Relaxed surfaces of Tl4Ca8MnNbTa10O39 (P1)

Miller indices refer to the conventional cell with roughly a = 7.7 Å, b = 7.7 Å, c = 15.0 Å, alpha = 89.9°, beta = 88.6°, gamma = 89.5°. A slab's termination, or an adsorbate's site, needn't be the most stable one. Unless it was free, the lattice is the bulk crystal's, which may come from another functional.

A (001) slab (8 Ca, 1 Mn, 1 Nb, 39 O, 10 Ta and 4 Tl atoms, net moment 4 μB), relaxed in r2SCAN+U with the first 51 atoms held:
63
Lattice="7.6922 0 0 0.0776 7.7303 0 0 0 30.0376" pbc="T T F"
Ta 7.402 3.518 9.543
Ta 3.644 7.442 9.489
Ta 3.614 3.517 9.612
Ta 7.445 7.306 9.569
O 7.355 1.553 9.743
O 3.632 5.485 9.682
O 1.702 7.396 9.828
O 1.649 3.502 9.944
O 5.536 7.366 10.121
O 3.607 1.592 10.214
O 5.529 3.539 10.203
O 7.437 5.412 10.26
Ca 1.6 1.448 11.476
Ca 5.661 1.53 11.613
Ca 1.72 5.559 11.576
Ca 5.335 5.584 11.649
O 3.504 3.961 11.867
O 3.403 7.108 11.893
O 7.693 7.6 11.957
O 7.563 2.904 12.069
O 5.4 0.19 13.514
O 2.918 1.702 13.484
O 5.396 3.069 13.749
Nb 7.387 3.689 13.749
O 1.562 4.282 13.749
O 6.743 5.426 13.746
Ta 3.52 3.587 13.761
Mn 7.393 7.434 13.809
Ta 3.562 7.502 13.791
O 3.934 5.537 14.114
O 1.618 7.214 14.153
O 7.583 2.847 15.397
O 3.784 0.01 15.706
O 3.349 3.297 15.665
O 7.098 7.585 15.672
Ca 5.521 1.626 15.901
Ca 1.766 5.528 15.867
Ca 5.494 5.779 15.933
Ca 1.734 1.553 15.979
O 7.511 5.424 17.227
O 5.514 3.614 17.311
O 1.705 7.432 17.348
O 3.545 5.503 17.361
O 1.637 3.499 17.636
O 3.63 1.613 17.811
O 7.326 1.592 17.811
Ta 3.601 3.584 17.923
O 5.526 7.224 17.889
Ta 7.484 7.365 17.923
Ta 7.398 3.57 17.989
Ta 3.584 7.407 18.052
Tl 5.32 1.661 6.619
Tl 5.615 5.476 6.66
O 3.921 7.68 7.747
O 7.157 3.75 7.807
O 7.179 7.056 7.829
O 3.894 3.276 7.863
O 3.526 3.809 19.682
O 7.422 3.809 19.728
O 0.18 7.17 19.662
O 3.182 7.274 19.787
Tl 1.473 1.345 20.67
Tl 1.751 5.253 20.918

A (001) slab (8 Ca, 1 Mn, 1 Nb, 39 O, 10 Ta and 4 Tl atoms, net moment 4 μB), relaxed in r2SCAN+U with the first 18 atoms held:
63
Lattice="7.6922 0 0 0.0776 7.7303 0 0 0 30.0376" pbc="T T F"
Tl 5.32 1.661 6.619
Tl 5.615 5.476 6.66
O 3.921 7.68 7.747
O 7.157 3.75 7.807
O 7.179 7.056 7.829
O 3.894 3.276 7.863
Ta 7.402 3.518 9.543
Ta 3.644 7.442 9.489
Ta 3.614 3.517 9.612
Ta 7.445 7.306 9.569
O 7.355 1.553 9.743
O 3.632 5.485 9.682
O 1.702 7.396 9.828
O 1.649 3.502 9.944
O 5.536 7.366 10.121
O 3.607 1.592 10.214
O 5.529 3.539 10.203
O 7.437 5.412 10.26
Ca 1.604 1.456 11.468
Ca 5.674 1.531 11.617
Ca 1.707 5.557 11.606
Ca 5.326 5.576 11.656
O 3.474 3.965 11.86
O 3.411 7.103 11.873
O 7.673 7.615 11.94
O 7.61 2.933 12.044
O 5.4 0.157 13.518
O 2.919 1.686 13.465
O 5.412 3.068 13.6
Nb 7.359 3.672 13.741
O 6.774 5.428 13.741
Ta 3.525 3.578 13.762
O 1.575 4.202 13.842
Mn 7.394 7.441 13.787
Ta 3.548 7.507 13.773
O 3.929 5.524 14.107
O 1.608 7.17 14.079
O 7.46 2.845 15.404
O 7.133 7.598 15.64
O 3.752 0.023 15.692
O 3.561 3.204 15.654
Ca 5.5 1.614 15.943
Ca 1.745 5.541 15.863
Ca 5.504 5.855 15.88
Ca 1.691 1.565 16.011
O 1.631 3.628 17.349
O 7.396 5.439 17.266
O 3.645 5.503 17.325
O 1.7 7.337 17.316
O 5.513 3.459 17.589
O 7.552 1.597 17.811
O 5.528 7.437 17.831
O 3.385 1.611 17.872
Ta 3.558 3.592 17.935
Ta 7.497 7.364 17.948
Ta 7.454 3.567 17.997
Ta 3.577 7.397 18.035
O 3.282 3.817 19.676
O 7.677 3.777 19.732
O 0.159 7.146 19.68
O 3.222 7.19 19.77
Tl 1.621 1.502 20.601
Tl 1.703 5.401 21.026

A (001) slab (8 Ca, 1 Mn, 1 Nb, 39 O, 10 Ta and 4 Tl atoms, net moment 4 μB), relaxed in r2SCAN+U with the first 18 atoms held:
63
Lattice="7.6922 0 0 0.0776 7.7303 0 0 0 30.0376" pbc="T T F"
Tl 1.751 5.253 6.619
Tl 1.473 1.345 6.868
O 7.422 3.809 7.809
O 3.182 7.274 7.75
O 3.526 3.809 7.855
O 0.18 7.17 7.876
Ta 7.398 3.57 9.549
Ta 3.584 7.407 9.485
Ta 3.601 3.584 9.614
O 5.526 7.224 9.648
Ta 7.484 7.365 9.615
O 3.63 1.613 9.727
O 7.326 1.592 9.727
O 1.637 3.499 9.902
O 5.514 3.614 10.227
O 3.545 5.503 10.177
O 1.705 7.432 10.19
O 7.511 5.424 10.31
Ca 1.727 1.56 11.555
Ca 5.515 1.622 11.623
Ca 5.494 5.778 11.601
Ca 1.761 5.531 11.655
O 3.78 0.001 11.836
O 3.36 3.285 11.887
O 7.1 7.586 11.875
O 7.56 2.828 12.156
O 1.615 7.207 13.381
O 3.952 5.533 13.458
Mn 7.399 7.437 13.726
Ta 3.556 7.506 13.748
Ta 3.508 3.592 13.783
Nb 7.386 3.69 13.793
O 1.561 4.288 13.751
O 6.762 5.434 13.784
O 5.395 3.089 13.855
O 5.402 0.171 14.029
O 2.926 1.695 14.057
O 7.611 2.933 15.483
O 7.727 7.61 15.57
O 3.419 3.951 15.683
O 3.357 7.119 15.651
Ca 5.312 5.572 15.833
Ca 5.669 1.55 15.897
Ca 1.686 5.574 15.929
Ca 1.613 1.458 16.076
O 5.525 3.559 17.235
O 3.615 1.598 17.317
O 7.44 5.415 17.251
O 5.526 7.366 17.295
O 1.644 3.487 17.701
O 7.307 1.563 17.792
O 1.693 7.41 17.788
Ta 3.62 3.521 17.918
O 3.658 5.49 17.85
Ta 7.414 7.312 17.939
Ta 7.377 3.531 17.973
Ta 3.658 7.442 18.012
O 3.973 3.285 19.654
O 7.072 3.77 19.697
O 7.08 7.057 19.664
O 3.998 7.677 19.744
Tl 5.425 1.636 20.885
Tl 5.498 5.469 20.862

A (001) slab with H added as an adsorbate (8 Ca, 1 H, 1 Mn, 1 Nb, 39 O, 10 Ta and 4 Tl atoms, net moment 5 μB), relaxed in r2SCAN+U with the first 18 atoms held:
64
Lattice="7.6922 0 0 0.0776 7.7303 0 0 0 30.0376" pbc="T T F"
Tl 5.32 1.661 6.619
Tl 5.615 5.476 6.66
O 3.921 7.68 7.747
O 7.157 3.75 7.807
O 7.179 7.056 7.829
O 3.894 3.276 7.863
Ta 7.402 3.518 9.543
Ta 3.644 7.442 9.489
Ta 3.614 3.517 9.612
Ta 7.445 7.306 9.569
O 7.355 1.553 9.743
O 3.632 5.485 9.682
O 1.702 7.396 9.828
O 1.649 3.502 9.944
O 5.536 7.366 10.121
O 3.607 1.592 10.214
O 5.529 3.539 10.203
O 7.437 5.412 10.26
Ca 1.568 1.426 11.493
Ca 5.679 1.494 11.614
Ca 1.697 5.592 11.576
Ca 5.359 5.586 11.636
O 7.678 7.585 11.826
O 3.527 3.965 11.904
O 3.405 7.114 11.914
O 7.529 2.903 12.122
O 2.872 1.744 13.541
O 5.329 0.347 13.582
O 1.55 4.341 13.726
O 6.731 5.448 13.75
Ta 3.469 3.599 13.771
Nb 7.369 3.713 13.79
Mn 7.402 7.411 13.783
Ta 3.574 7.481 13.817
O 5.366 3.132 13.886
O 3.952 5.542 14.148
O 1.705 7.228 14.274
O 7.652 2.953 15.48
O 3.822 0.039 15.771
Ca 5.538 1.598 15.767
O 3.177 3.352 15.763
O 7.135 7.663 15.837
Ca 1.641 1.373 15.896
Ca 1.731 5.503 15.887
Ca 5.504 5.841 15.912
O 7.384 5.43 17.249
O 5.484 3.451 17.259
O 3.651 5.512 17.336
O 1.694 7.304 17.337
Ta 3.538 3.561 17.811
O 3.323 1.631 17.885
O 7.588 1.631 17.933
Ta 7.456 7.388 17.904
Ta 7.312 3.58 18.021
O 1.628 3.806 18.038
Ta 3.564 7.394 18.036
O 5.507 7.414 17.982
O 4.074 3.811 19.623
O 6.943 3.863 19.724
O 0.171 7.11 19.677
O 3.133 7.179 19.769
H 4.992 3.913 19.934
Tl 1.455 1.299 20.524
Tl 1.488 5.294 20.724

A (001) slab with H added as an adsorbate (8 Ca, 1 H, 1 Mn, 1 Nb, 39 O, 10 Ta and 4 Tl atoms, net moment 5 μB), relaxed in r2SCAN+U with the first 18 atoms held:
64
Lattice="7.6922 0 0 0.0776 7.7303 0 0 0 30.0376" pbc="T T F"
Tl 5.32 1.661 6.619
Tl 5.615 5.476 6.66
O 3.921 7.68 7.747
O 7.157 3.75 7.807
O 7.179 7.056 7.829
O 3.894 3.276 7.863
Ta 7.402 3.518 9.543
Ta 3.644 7.442 9.489
Ta 3.614 3.517 9.612
Ta 7.445 7.306 9.569
O 7.355 1.553 9.743
O 3.632 5.485 9.682
O 1.702 7.396 9.828
O 1.649 3.502 9.944
O 5.536 7.366 10.121
O 3.607 1.592 10.214
O 5.529 3.539 10.203
O 7.437 5.412 10.26
Ca 1.566 1.427 11.501
Ca 5.68 1.498 11.605
Ca 1.696 5.593 11.576
Ca 5.365 5.578 11.63
O 7.673 7.582 11.828
O 3.533 3.967 11.904
O 3.414 7.11 11.915
O 7.523 2.908 12.13
O 2.885 1.753 13.542
O 5.33 0.384 13.58
O 1.546 4.345 13.729
Ta 3.473 3.608 13.775
Nb 7.363 3.711 13.804
O 6.732 5.448 13.767
Mn 7.39 7.42 13.794
Ta 3.597 7.491 13.813
O 5.364 3.145 13.915
O 3.951 5.551 14.154
O 1.706 7.283 14.257
O 7.653 2.922 15.482
O 3.833 0.007 15.772
Ca 1.685 1.412 15.85
Ca 5.536 1.604 15.83
O 3.16 3.365 15.76
Ca 1.746 5.583 15.832
O 7.105 7.621 15.843
Ca 5.496 5.791 15.953
O 5.479 3.604 17.211
O 7.516 5.41 17.236
O 3.52 5.51 17.359
O 1.697 7.433 17.35
O 3.571 1.625 17.832
Ta 3.536 3.569 17.814
O 7.353 1.615 17.921
Ta 7.449 7.38 17.892
Ta 7.303 3.584 18.006
O 5.507 7.199 18.002
Ta 3.575 7.401 18.045
O 1.625 3.586 18.077
O 4.066 3.836 19.628
O 6.935 3.902 19.705
O 0.193 7.124 19.667
O 3.133 7.264 19.784
H 4.992 3.944 19.916
Tl 1.422 1.289 20.566
Tl 1.451 5.298 20.73

A (001) slab with H added as an adsorbate (8 Ca, 1 H, 1 Mn, 1 Nb, 39 O, 10 Ta and 4 Tl atoms, net moment 5 μB), relaxed in r2SCAN+U with the first 18 atoms held:
64
Lattice="7.6922 0 0 0.0776 7.7303 0 0 0 30.0376" pbc="T T F"
Tl 5.32 1.661 6.619
Tl 5.615 5.476 6.66
O 3.921 7.68 7.747
O 7.157 3.75 7.807
O 7.179 7.056 7.829
O 3.894 3.276 7.863
Ta 7.402 3.518 9.543
Ta 3.644 7.442 9.489
Ta 3.614 3.517 9.612
Ta 7.445 7.306 9.569
O 7.355 1.553 9.743
O 3.632 5.485 9.682
O 1.702 7.396 9.828
O 1.649 3.502 9.944
O 5.536 7.366 10.121
O 3.607 1.592 10.214
O 5.529 3.539 10.203
O 7.437 5.412 10.26
Ca 1.573 1.424 11.494
Ca 5.689 1.504 11.624
Ca 1.705 5.565 11.558
Ca 5.367 5.567 11.632
O 7.665 7.589 11.834
O 3.506 3.981 11.878
O 3.404 7.106 11.924
O 7.557 2.936 12.103
O 2.897 1.74 13.516
O 5.334 0.362 13.614
O 5.388 3.124 13.789
Ta 3.501 3.596 13.76
Nb 7.381 3.692 13.797
O 1.555 4.319 13.781
O 6.74 5.432 13.811
Mn 7.393 7.405 13.798
Ta 3.589 7.492 13.814
O 3.946 5.549 14.142
O 1.691 7.313 14.298
O 7.582 2.791 15.435
O 3.333 3.309 15.695
Ca 5.458 1.664 15.834
Ca 1.802 5.594 15.834
O 3.889 7.711 15.793
Ca 1.794 1.519 15.875
O 7.054 7.595 15.911
Ca 5.464 5.748 15.978
O 7.585 5.373 17.156
O 5.502 3.657 17.271
O 3.45 5.499 17.419
O 1.69 7.551 17.455
O 1.627 3.332 17.725
Ta 7.447 7.431 17.807
O 3.808 1.611 17.882
Ta 3.578 3.58 17.917
O 7.144 1.588 18.049
Ta 7.387 3.596 17.96
O 5.522 7.064 18.025
Ta 3.617 7.417 18.095
O 7.739 6.712 19.63
O 3.778 3.801 19.7
O 7.145 3.954 19.684
O 3.308 7.251 19.847
H 7.226 5.922 19.869
Tl 5.441 2.152 20.592
Tl 2.114 5.508 20.993

A (001) slab with H added as an adsorbate (8 Ca, 1 H, 1 Mn, 1 Nb, 39 O, 10 Ta and 4 Tl atoms, net moment 5 μB), relaxed in r2SCAN+U with the first 18 atoms held:
64
Lattice="7.6922 0 0 0.0776 7.7303 0 0 0 30.0376" pbc="T T F"
Tl 5.32 1.661 6.619
Tl 5.615 5.476 6.66
O 3.921 7.68 7.747
O 7.157 3.75 7.807
O 7.179 7.056 7.829
O 3.894 3.276 7.863
Ta 7.402 3.518 9.543
Ta 3.644 7.442 9.489
Ta 3.614 3.517 9.612
Ta 7.445 7.306 9.569
O 7.355 1.553 9.743
O 3.632 5.485 9.682
O 1.702 7.396 9.828
O 1.649 3.502 9.944
O 5.536 7.366 10.121
O 3.607 1.592 10.214
O 5.529 3.539 10.203
O 7.437 5.412 10.26
Ca 1.569 1.438 11.492
Ca 5.68 1.495 11.613
Ca 1.702 5.578 11.572
Ca 5.351 5.567 11.621
O 7.68 7.594 11.824
O 3.532 3.955 11.902
O 3.407 7.106 11.895
O 7.514 2.9 12.172
O 2.881 1.73 13.525
O 5.324 0.353 13.574
O 1.54 4.33 13.719
O 6.732 5.451 13.725
Ta 3.486 3.585 13.795
Nb 7.377 3.734 13.83
Mn 7.412 7.427 13.783
Ta 3.578 7.478 13.789
O 5.386 3.131 13.945
O 3.959 5.542 14.128
O 1.711 7.223 14.261
O 7.667 3.074 15.618
O 3.129 3.368 15.71
O 3.825 0.011 15.76
Ca 5.484 1.591 15.79
O 7.146 7.728 15.807
Ca 1.688 1.398 15.874
Ca 1.826 5.498 15.866
Ca 5.493 5.858 15.896
O 5.498 3.486 17.223
O 7.42 5.447 17.162
O 1.727 7.323 17.316
O 3.669 5.525 17.361
O 3.388 1.647 17.846
Ta 7.396 3.558 17.815
O 7.606 1.634 17.915
Ta 3.624 3.604 17.943
Ta 7.493 7.368 17.868
O 1.616 3.805 18.042
Ta 3.595 7.428 18.023
O 5.538 7.404 17.955
O 6.855 3.872 19.597
O 0.218 7.096 19.626
O 4.024 3.835 19.662
O 3.171 7.237 19.77
H 5.904 3.916 19.851
Tl 1.439 1.309 20.489
Tl 1.798 5.302 20.692

A (001) slab with H added as an adsorbate (8 Ca, 1 H, 1 Mn, 1 Nb, 39 O, 10 Ta and 4 Tl atoms, net moment 5 μB), relaxed in r2SCAN+U with the first 18 atoms held:
64
Lattice="7.6922 0 0 0.0776 7.7303 0 0 0 30.0376" pbc="T T F"
Tl 1.751 5.253 6.619
Tl 1.473 1.345 6.868
O 7.422 3.809 7.809
O 3.182 7.274 7.75
O 3.526 3.809 7.855
O 0.18 7.17 7.876
Ta 7.398 3.57 9.549
Ta 3.584 7.407 9.485
Ta 3.601 3.584 9.614
O 5.526 7.224 9.648
Ta 7.484 7.365 9.615
O 3.63 1.613 9.727
O 7.326 1.592 9.727
O 1.637 3.499 9.902
O 5.514 3.614 10.227
O 3.545 5.503 10.177
O 1.705 7.432 10.19
O 7.511 5.424 10.31
Ca 1.688 1.565 11.532
Ca 5.532 1.592 11.561
Ca 5.516 5.804 11.61
Ca 1.733 5.54 11.663
O 7.119 7.607 11.792
O 3.41 3.244 11.913
O 3.868 7.724 11.89
O 7.534 2.842 12.14
O 4.025 5.464 13.525
O 1.708 6.965 13.498
O 1.579 4.175 13.729
Ta 3.51 3.585 13.772
Nb 7.354 3.616 13.821
Mn 7.402 7.438 13.751
Ta 3.552 7.523 13.801
O 5.402 3.023 13.935
O 6.838 5.39 13.855
O 2.884 1.67 14.09
O 5.332 0.103 14.205
O 7.645 2.916 15.535
Ca 1.554 5.686 15.626
Ca 5.327 5.659 15.741
O 3.325 7.072 15.748
O 3.386 3.982 15.758
O 0.081 7.643 15.787
Ca 5.709 1.529 15.956
Ca 1.653 1.468 16.122
O 5.54 3.642 17.22
O 3.689 1.622 17.277
O 7.556 5.409 17.254
O 5.549 7.308 17.324
O 1.658 3.404 17.737
Ta 3.594 3.61 17.774
O 7.241 1.582 17.912
Ta 7.493 7.3 17.891
O 1.751 7.515 17.941
Ta 7.383 3.543 17.961
Ta 3.71 7.499 18.038
O 3.695 5.482 18.158
O 3.89 3.047 19.604
O 4.016 0.254 19.723
O 7.086 3.813 19.695
O 7.099 7.034 19.655
H 3.744 2.101 19.809
Tl 6.197 1.378 20.807
Tl 5.475 5.443 20.75

A (001) slab with H added as an adsorbate (8 Ca, 1 H, 1 Mn, 1 Nb, 39 O, 10 Ta and 4 Tl atoms, net moment 5 μB), relaxed in r2SCAN+U with the first 18 atoms held:
64
Lattice="7.6922 0 0 0.0776 7.7303 0 0 0 30.0376" pbc="T T F"
Tl 5.32 1.661 6.619
Tl 5.615 5.476 6.66
O 3.921 7.68 7.747
O 7.157 3.75 7.807
O 7.179 7.056 7.829
O 3.894 3.276 7.863
Ta 7.402 3.518 9.543
Ta 3.644 7.442 9.489
Ta 3.614 3.517 9.612
Ta 7.445 7.306 9.569
O 7.355 1.553 9.743
O 3.632 5.485 9.682
O 1.702 7.396 9.828
O 1.649 3.502 9.944
O 5.536 7.366 10.121
O 3.607 1.592 10.214
O 5.529 3.539 10.203
O 7.437 5.412 10.26
Ca 1.573 1.441 11.473
Ca 5.695 1.508 11.641
Ca 1.702 5.538 11.554
Ca 5.354 5.553 11.629
O 7.668 7.616 11.849
O 3.496 3.976 11.88
O 3.389 7.09 11.93
O 7.589 2.965 12.062
O 2.882 1.716 13.48
O 5.307 0.334 13.641
O 5.41 3.113 13.688
Ta 3.496 3.569 13.773
Nb 7.368 3.711 13.757
O 1.573 4.278 13.813
O 6.761 5.457 13.755
Mn 7.421 7.438 13.809
Ta 3.549 7.481 13.796
O 3.942 5.538 14.161
O 1.711 7.254 14.335
O 7.511 2.908 15.447
Ca 5.506 1.676 15.748
O 3.473 3.167 15.681
O 3.816 0.045 15.859
Ca 1.766 5.492 15.893
Ca 5.542 5.884 15.864
O 7.11 7.672 15.854
Ca 1.642 1.502 15.973
O 7.368 5.418 17.271
O 3.703 5.479 17.277
O 1.712 7.296 17.342
O 1.634 3.649 17.459
O 5.506 3.357 17.555
O 7.654 1.608 17.946
Ta 3.618 7.44 17.908
Ta 7.488 7.383 17.902
Ta 3.565 3.619 17.956
Ta 7.423 3.568 18.001
O 5.529 7.429 17.985
O 3.301 1.596 18.134
O 3.408 4.067 19.672
O 3.299 6.807 19.702
O 0.163 7.112 19.683
O 7.536 3.813 19.759
H 3.49 5.852 19.869
Tl 1.436 1.498 20.44
Tl 1.078 5.439 21.162

A (001) slab with H added as an adsorbate (8 Ca, 1 H, 1 Mn, 1 Nb, 39 O, 10 Ta and 4 Tl atoms, net moment 5 μB), relaxed in r2SCAN+U with the first 18 atoms held:
64
Lattice="7.6922 0 0 0.0776 7.7303 0 0 0 30.0376" pbc="T T F"
Tl 1.751 5.253 6.619
Tl 1.473 1.345 6.868
O 7.422 3.809 7.809
O 3.182 7.274 7.75
O 3.526 3.809 7.855
O 0.18 7.17 7.876
Ta 7.398 3.57 9.549
Ta 3.584 7.407 9.485
Ta 3.601 3.584 9.614
O 5.526 7.224 9.648
Ta 7.484 7.365 9.615
O 3.63 1.613 9.727
O 7.326 1.592 9.727
O 1.637 3.499 9.902
O 5.514 3.614 10.227
O 3.545 5.503 10.177
O 1.705 7.432 10.19
O 7.511 5.424 10.31
Ca 1.696 1.577 11.536
Ca 5.544 1.592 11.567
Ca 5.513 5.785 11.601
Ca 1.735 5.525 11.661
O 7.115 7.594 11.799
O 3.386 3.285 11.894
O 3.879 7.705 11.88
O 7.529 2.842 12.159
O 1.704 6.951 13.525
O 4.018 5.472 13.569
O 1.562 4.183 13.748
Ta 3.516 3.57 13.778
Nb 7.37 3.617 13.844
Mn 7.395 7.394 13.759
Ta 3.557 7.508 13.78
O 5.398 3.011 13.916
O 6.807 5.376 13.896
O 2.861 1.659 14.001
O 5.337 0.108 14.223
O 7.617 2.87 15.559
O 3.352 3.838 15.718
Ca 1.667 5.624 15.705
Ca 5.265 5.601 15.786
O 3.3 7.188 15.754
O 0.11 7.673 15.858
Ca 5.625 1.59 15.954
Ca 1.76 1.543 16.084
O 7.606 5.416 17.235
O 5.519 3.687 17.259
O 5.537 7.283 17.333
O 3.737 1.62 17.4
O 1.636 3.309 17.812
O 3.488 5.501 17.847
Ta 7.483 7.41 17.781
Ta 3.602 3.551 17.934
Ta 7.386 3.604 17.987
Ta 3.664 7.442 18.025
O 1.72 7.659 17.978
O 7.083 1.59 18.052
O 7.235 6.763 19.62
O 4.005 3.388 19.69
O 7.122 4.017 19.696
H 7.507 5.854 19.84
O 4.09 7.584 19.772
Tl 5.608 1.651 20.679
Tl 5.047 5.436 20.905

A (001) slab with H added as an adsorbate (8 Ca, 1 H, 1 Mn, 1 Nb, 39 O, 10 Ta and 4 Tl atoms, net moment 5 μB), relaxed in r2SCAN+U with the first 18 atoms held:
64
Lattice="7.6922 0 0 0.0776 7.7303 0 0 0 30.0376" pbc="T T F"
Tl 5.32 1.661 6.619
Tl 5.615 5.476 6.66
O 3.921 7.68 7.747
O 7.157 3.75 7.807
O 7.179 7.056 7.829
O 3.894 3.276 7.863
Ta 7.402 3.518 9.543
Ta 3.644 7.442 9.489
Ta 3.614 3.517 9.612
Ta 7.445 7.306 9.569
O 7.355 1.553 9.743
O 3.632 5.485 9.682
O 1.702 7.396 9.828
O 1.649 3.502 9.944
O 5.536 7.366 10.121
O 3.607 1.592 10.214
O 5.529 3.539 10.203
O 7.437 5.412 10.26
Ca 1.58 1.428 11.484
Ca 5.697 1.507 11.633
Ca 1.699 5.555 11.553
Ca 5.357 5.568 11.642
O 7.671 7.597 11.843
O 3.487 3.977 11.873
O 3.386 7.102 11.931
O 7.597 2.963 12.072
O 2.882 1.724 13.524
O 5.323 0.33 13.615
O 5.404 3.109 13.68
Ta 3.5 3.584 13.754
Nb 7.379 3.681 13.778
O 1.573 4.276 13.838
O 6.758 5.43 13.831
Mn 7.406 7.407 13.805
Ta 3.557 7.479 13.821
O 3.95 5.535 14.137
O 1.687 7.265 14.333
O 7.527 2.759 15.399
Ca 5.44 1.681 15.736
O 3.509 3.248 15.688
O 3.905 7.723 15.806
Ca 1.786 5.506 15.907
Ca 5.473 5.812 15.926
O 7.04 7.649 15.926
Ca 1.778 1.519 15.955
O 7.415 5.39 17.188
O 1.637 3.57 17.448
O 3.627 5.477 17.393
O 1.693 7.336 17.371
O 5.525 3.423 17.535
Ta 7.462 7.44 17.809
O 3.405 1.594 17.917
Ta 3.583 3.564 17.94
Ta 7.448 3.609 18.021
O 7.581 1.59 18.105
O 5.518 7.307 18.064
Ta 3.596 7.39 18.067
O 3.367 3.769 19.715
O 7.572 3.994 19.74
O 7.756 6.788 19.655
O 3.178 7.218 19.817
H 7.324 5.964 19.929
Tl 1.72 1.677 20.496
Tl 2.084 5.431 21.111
